Relaxed structures: P41212 SiO2(101) on P-3m1 MgCl2(0001)

2 cells of SiO2(101) on 7 of MgCl2(0001), with [1-1-1] along [5-4-10]; the film is strained by −2.1% and −3.5% in the plane and −0.4% along its normal. The learned potential PET-MAD placed the film on the substrate, for up to three pairs of terminations. DFT then relaxed up to 6 Å on each side of the interface, with the rest of the substrate held and the rest of the film rigid, and the same atoms of each slab alone.

The interface (56 Cl, 28 Mg, 80 O and 40 Si atoms), relaxed in r2SCAN+rVV10:
204
Lattice="-1.8074 9.3914 0 -7.2295 -6.261 0 0 0 56" pbc="T T F"
Cl -7.233 -2.091 6.941
Cl -3.618 -2.091 6.941
Cl -5.426 1.04 6.941
Cl -1.811 1.04 6.941
Cl -7.233 4.17 6.941
Cl -3.618 4.17 6.941
Cl -1.811 7.301 6.941
Mg -5.429 -3.135 8.319
Mg -7.236 -0.005 8.319
Mg -3.621 -0.005 8.319
Mg -0.006 -0.005 8.319
Mg -5.429 3.126 8.319
Mg -1.814 3.126 8.319
Mg -3.621 6.256 8.319
Cl -7.234 -4.179 9.684
Cl -5.427 -1.048 9.684
Cl -1.812 -1.048 9.684
Cl -7.234 2.082 9.684
Cl -3.62 2.082 9.684
Cl -5.427 5.213 9.684
Cl -1.812 5.213 9.684
Cl -7.229 -2.087 12.777
Cl -3.615 -2.087 12.777
Cl -5.422 1.043 12.777
Cl -1.807 1.044 12.777
Cl -7.229 4.174 12.777
Cl -3.615 4.174 12.777
Cl -1.807 7.304 12.777
Mg -5.422 -3.131 14.143
Mg -7.229 0 14.143
Mg -3.615 0 14.143
Mg 0 0 14.143
Mg -5.422 3.13 14.143
Mg -1.807 3.131 14.143
Mg -3.615 6.261 14.143
Cl -7.229 -4.174 15.509
Cl -5.422 -1.043 15.509
Cl -1.807 -1.044 15.509
Cl -7.229 2.087 15.509
Cl -3.615 2.087 15.509
Cl -5.422 5.217 15.509
Cl -1.807 5.217 15.509
Cl -7.229 -2.087 18.622
Cl -3.615 -2.087 18.622
Cl -5.422 1.043 18.622
Cl -1.807 1.044 18.622
Cl -7.229 4.174 18.622
Cl -3.615 4.174 18.622
Cl -1.807 7.304 18.622
Mg -5.422 -3.131 19.988
Mg -7.229 0 19.988
Mg -3.615 0 19.988
Mg 0 0 19.988
Mg -5.422 3.13 19.988
Mg -1.807 3.131 19.988
Mg -3.615 6.261 19.988
Cl -7.229 -4.174 21.354
Cl -5.422 -1.043 21.354
Cl -1.807 -1.044 21.354
Cl -7.229 2.087 21.354
Cl -3.615 2.087 21.354
Cl -5.422 5.217 21.354
Cl -1.807 5.217 21.354
Cl -3.603 -1.94 24.298
Cl -1.729 1.269 24.393
Cl -1.878 7.3 24.436
Cl -5.591 0.971 24.544
Cl -7.33 4.108 24.512
Cl -3.606 4.161 24.473
Mg -3.52 0.102 25.483
Cl -6.742 -2.119 25.551
Mg -3.813 6.326 25.666
Mg -0.062 0.037 25.806
Mg -5.56 3.169 25.786
Mg -7.474 0.119 25.944
Mg -1.881 3.2 26.013
Cl -2.016 -1.034 27.102
Cl -3.818 2.017 27.138
Cl -5.422 5.244 27.158
Cl -7.361 2.108 27.311
Cl -2.036 5.326 27.295
Cl -0.56 1.796 27.517
Mg -5.766 -3.289 27.843
Cl -5.483 -0.893 28.709
O -5.588 -4.144 29.475
O -1.929 0.775 30.21
O -5.357 3.762 30.524
O -2.655 6.975 30.465
O -2.198 4.017 30.648
Si -6.388 5.019 30.648
Si -6.011 -0.313 30.71
O -5.706 1.239 30.687
Si -1.274 -0.766 30.815
O -7.559 -0.559 30.841
O -3.602 -3.083 30.859
Si -2.073 2.317 31.002
O -8.834 2.94 31.123
Si -1.925 5.611 31.161
Si -5.063 2.5 31.466
O -5.097 -1.121 31.741
O -3.508 2.162 31.72
O -2.426 -1.02 31.938
O -0.753 2.269 31.933
Si -3.726 -1.98 32.011
Si -6.893 -5.188 32.149
O -5.426 -4.569 32.051
O -2.086 5.825 32.797
O -5.723 2.723 32.922
O -3.811 -2.728 33.428
O -0.063 0.323 33.513
Si -1.537 5.713 34.348
O -8.009 -1.967 34.411
O -4.394 1.149 34.415
Si -5.134 2.574 34.417
O -7.703 0.61 34.811
O -4.089 3.741 34.811
Si -4.494 -2.793 34.883
Si -0.879 0.337 34.883
O -5.939 -3.498 34.952
O -2.325 -0.368 34.952
Si -7.419 -3.066 35.426
O -4.708 -1.266 35.356
Si -3.804 0.065 35.426
O -1.093 1.865 35.356
O -6.322 2.668 35.498
O -2.707 5.799 35.498
Si -7.611 1.793 35.904
O -8.925 2.721 35.905
Si -3.996 4.923 35.904
O -5.31 5.852 35.905
O -7.446 -2.438 36.913
O -3.832 0.692 36.913
O -7.438 1.202 37.394
O -3.824 4.332 37.394
O -6.156 -4.122 38.406
Si -6.891 -2.691 38.405
O -2.541 -0.991 38.406
Si -3.276 0.439 38.405
O -5.843 -1.537 38.809
O -2.228 1.593 38.809
Si -8.056 1.32 38.881
O -5.887 3.746 38.949
Si -4.441 4.451 38.881
O -2.272 6.876 38.949
O -8.27 2.847 39.353
Si -7.367 4.178 39.424
O -4.655 5.978 39.353
Si -3.752 7.309 39.424
O -4.462 0.521 39.496
O -0.847 3.651 39.496
Si -5.751 -0.355 39.902
O -7.064 0.573 39.903
Si -2.136 2.776 39.902
O -3.45 3.704 39.903
O -5.586 -4.586 40.911
O -1.971 -1.455 40.911
O -5.578 -0.946 41.391
O -1.963 2.185 41.391
O -6.103 3.122 42.403
Si -6.838 4.552 42.402
O -2.488 6.252 42.403
Si -3.224 7.683 42.402
O -5.791 5.706 42.807
O -2.176 8.837 42.807
O -7.641 -1.533 42.947
Si -6.196 -0.828 42.879
O -4.027 1.598 42.947
Si -2.581 2.303 42.879
O -6.41 0.699 43.351
Si -5.507 2.03 43.422
O -2.795 3.83 43.351
Si -1.892 5.161 43.422
O -6.216 -4.758 43.494
O -2.602 -1.627 43.494
Si -3.89 -2.507 43.903
O -5.204 -1.57 43.921
Si -0.276 0.624 43.903
O -1.589 1.56 43.921
O -5.477 2.679 44.877
O -1.862 5.809 44.877
O -3.731 -3.049 45.425
O -0.116 0.082 45.425
Si -4.915 2.812 46.373
Si -1.3 5.943 46.373
O -7.515 0.899 46.48
O -3.9 4.029 46.48
O -7.686 -1.752 46.637
O -4.071 1.378 46.637
Si -4.151 -2.889 46.971
Si -0.536 0.242 46.971
Si -7.189 -3.134 47.091
Si -3.574 -0.004 47.091
O -5.669 -3.487 47.19
O -4.48 -1.273 47.234
O -2.054 -0.357 47.19
O -0.865 1.857 47.234
O -6.121 2.906 47.394
O -2.506 6.037 47.394
Si -7.207 1.758 47.897
Si -3.593 4.888 47.897
O -8.585 2.733 48.014
O -4.971 5.863 48.014
O -6.751 0.837 49.039
O -3.137 3.968 49.039

The strained slab of P41212 SiO2(101) alone (80 O and 40 Si atoms), relaxed in r2SCAN+rVV10:
120
Lattice="-1.8074 9.3914 0 -7.2295 -6.261 0 0 0 33.6" pbc="T T F"
O -5.823 -4.316 7.08
O -1.93 0.772 7.839
O -2.732 6.951 8.124
O -5.314 3.943 8.198
Si -6.561 5.07 8.175
O -5.742 1.36 8.338
O -2.17 4.042 8.288
O -3.878 -2.922 8.407
Si -1.312 -0.758 8.459
O -7.59 -0.481 8.554
Si -2.051 2.319 8.611
Si -6.138 -0.057 8.841
O -8.87 2.878 8.818
Si -1.997 5.616 8.814
Si -5.037 2.668 9.088
O -3.512 2.205 9.297
O -5.138 -0.968 9.61
O -2.486 -1.012 9.563
O -0.78 2.249 9.594
O -5.43 -4.574 9.705
Si -3.786 -1.963 9.66
Si -6.891 -5.195 9.775
O -2.111 5.829 10.456
O -5.704 2.738 10.561
O -3.812 -2.74 11.063
O -7.284 -5.926 11.165
Si -1.542 5.715 11.997
O -7.999 -1.957 12.051
O -4.402 1.149 12.055
Si -5.131 2.581 12.059
Si -4.491 -2.79 12.525
Si -0.876 0.341 12.525
O -7.7 0.614 12.453
O -4.086 3.744 12.453
O -5.936 -3.495 12.594
O -2.322 -0.364 12.594
O -4.705 -1.263 12.998
O -1.09 1.868 12.998
Si -7.416 -3.062 13.068
Si -3.802 0.068 13.068
O -6.319 2.672 13.14
O -2.704 5.802 13.14
Si -7.608 1.796 13.546
O -8.922 2.724 13.547
Si -3.993 4.927 13.546
O -5.307 5.855 13.547
O -7.443 -2.435 14.556
O -3.829 0.696 14.556
O -7.435 1.205 15.036
O -3.821 4.335 15.036
O -6.153 -4.118 16.048
Si -6.888 -2.688 16.047
O -2.538 -0.988 16.048
Si -3.273 0.442 16.047
O -5.84 -1.534 16.451
Si -8.053 1.323 16.523
O -2.226 1.596 16.451
Si -4.438 4.454 16.523
O -5.884 3.749 16.591
O -2.269 6.879 16.591
O -8.267 2.85 16.995
O -4.652 5.981 16.995
O -4.459 0.524 17.138
O -0.844 3.654 17.138
Si -7.364 4.181 17.066
Si -3.749 7.312 17.066
Si -5.748 -0.352 17.544
O -7.062 0.577 17.545
Si -2.134 2.779 17.544
O -3.447 3.707 17.545
O -5.583 -4.582 18.553
O -1.969 -1.452 18.553
O -5.575 -0.943 19.034
O -1.961 2.188 19.034
O -6.1 3.125 20.045
Si -6.835 4.555 20.044
O -2.486 6.256 20.045
Si -3.221 7.686 20.044
O -5.788 5.709 20.449
O -2.173 8.84 20.449
Si -6.193 -0.824 20.521
Si -2.578 2.306 20.521
O -7.639 -1.529 20.589
O -4.024 1.601 20.589
O -6.407 0.703 20.993
O -2.792 3.833 20.993
O -6.213 -4.754 21.136
O -2.599 -1.624 21.136
Si -5.504 2.034 21.064
Si -1.889 5.164 21.064
Si -3.888 -2.503 21.545
Si -0.273 0.627 21.545
O -5.201 -1.567 21.563
O -1.587 1.564 21.563
O -5.474 2.682 22.519
O -1.859 5.813 22.519
O -3.728 -3.045 23.067
O -0.113 0.085 23.067
Si -4.912 2.815 24.015
Si -1.297 5.946 24.015
O -7.512 0.902 24.122
O -3.898 4.032 24.122
O -7.683 -1.749 24.279
O -4.068 1.382 24.279
Si -4.148 -2.885 24.613
Si -0.533 0.245 24.613
Si -7.186 -3.131 24.733
Si -3.571 -0.001 24.733
O -5.666 -3.484 24.832
O -2.051 -0.353 24.832
O -4.477 -1.27 24.876
O -0.862 1.861 24.876
O -6.118 2.91 25.036
O -2.504 6.04 25.036
Si -7.204 1.761 25.539
Si -3.59 4.892 25.539
O -8.582 2.736 25.656
O -4.968 5.867 25.656
O -6.749 0.841 26.681
O -3.134 3.971 26.681
